Relaxed point defects in BaGa4O7 (C2/c)

Each is one defect in a periodic cell, named by the atoms that it adds and removes. Nearby atoms may have rearranged, and its site needn't be the most stable one. Unless it was free, the lattice is the bulk crystal's, which may come from another functional.

Cr in place of one Ga atom (Ba8CrGa31O56, charge -1, atomic moments summing to 3.4 μB), relaxed in HSE06:
96
Lattice="-1.4555 9.4102 5.6001 -1.4555 -9.4102 5.6001 12.2077 0 5.5943" pbc="T T T"
Ba -0.323 1.787 1.391
Ga 1.954 -0.808 1.619
O 3.758 -0.635 2.171
O 0.874 -0.246 2.923
O 0.276 2.511 3.75
Ga 4.158 -0.69 4.02
O -1.085 -4.461 4.201
Ba -0.92 -1.659 4.177
O 5.756 0.179 4.196
Ga 0.517 -5.292 4.342
Ga 7.375 -0.611 4.34
Ga 0.401 4.173 4.336
Cr 1.274 1.051 4.511
O 4.078 -2.404 4.567
O 3.027 0.306 5.055
O 3.746 -5.13 5.335
O 10.602 -0.311 5.316
O 3.746 4.29 5.314
O 0.161 0.392 5.974
O 0.915 -5.277 6.192
O 7.793 -0.556 6.177
O 0.909 4.156 6.172
O 0.089 -2.431 6.547
O 0.091 6.977 6.503
O 6.872 2.265 6.564
Ga 9.564 -0.791 6.742
Ga 2.665 3.776 6.702
Ga 2.678 -5.571 6.75
Ga 3.427 0.494 6.836
Ba -1.739 1.824 6.943
Ba 4.978 -2.941 7.013
O -1.818 4.528 7.016
Ba 4.937 6.462 7.04
Ga -0.216 -4.09 7.14
O 5.064 -0.266 7.076
Ga -0.196 5.333 7.145
Ga 6.655 0.58 7.158
Ga 7.312 -5.521 7.256
Ga 0.515 -0.815 7.268
Ga 7.303 3.886 7.256
O 3.183 2.188 7.407
O 3.108 -7.181 7.468
O 10.04 -2.383 7.454
O 9.064 -5.191 7.82
O 2.302 -0.643 7.838
O 9.057 4.208 7.812
O 3.02 -4.405 8.139
O 9.857 0.396 8.114
O 3.029 4.911 8.116
O 6.232 -5.062 8.664
O -0.537 -0.375 8.699
O 6.231 4.353 8.664
O 0.188 -4.169 8.987
O 7.056 0.549 8.999
O 0.211 5.286 8.996
O -0.632 2.457 9.329
O 6.154 7.125 9.338
O 6.135 -2.295 9.353
Ga 8.826 0.859 9.544
Ga 1.998 5.439 9.528
Ga 1.954 -3.925 9.551
Ga 9.503 -5.259 9.657
Ga 2.691 -0.648 9.668
Ga 9.475 4.149 9.651
Ba 4.279 -6.543 9.804
Ba -2.536 -1.726 9.805
O 4.297 0.177 9.842
Ba 4.279 2.857 9.774
O 11.03 5.064 9.815
Ga 5.919 -0.615 9.941
Ga -0.194 0.839 10.028
Ga 6.566 -3.902 10.062
Ga 6.564 5.516 10.061
O 9.246 -6.942 10.22
O 2.439 -2.326 10.267
O 9.168 2.488 10.257
O 8.327 -4.151 10.623
O 1.575 0.552 10.6
O 8.317 5.273 10.635
O 9.192 -0.305 10.925
O -1.254 0.364 11.418
O 5.481 -4.377 11.457
O 5.488 5.037 11.459
O 6.35 -0.533 11.776
O 5.402 2.277 12.162
Ga 8.124 -0.774 12.329
Ga 1.953 0.566 12.448
Ga 8.763 -4.063 12.455
Ga 8.779 5.346 12.461
O 10.371 -4.872 12.585
O 3.576 -0.229 12.606
Ga 5.186 0.588 12.737
O 8.537 -2.384 13.04
O 8.441 0.398 13.718
O 5.598 0.55 14.577
Ga 7.366 0.855 15.126
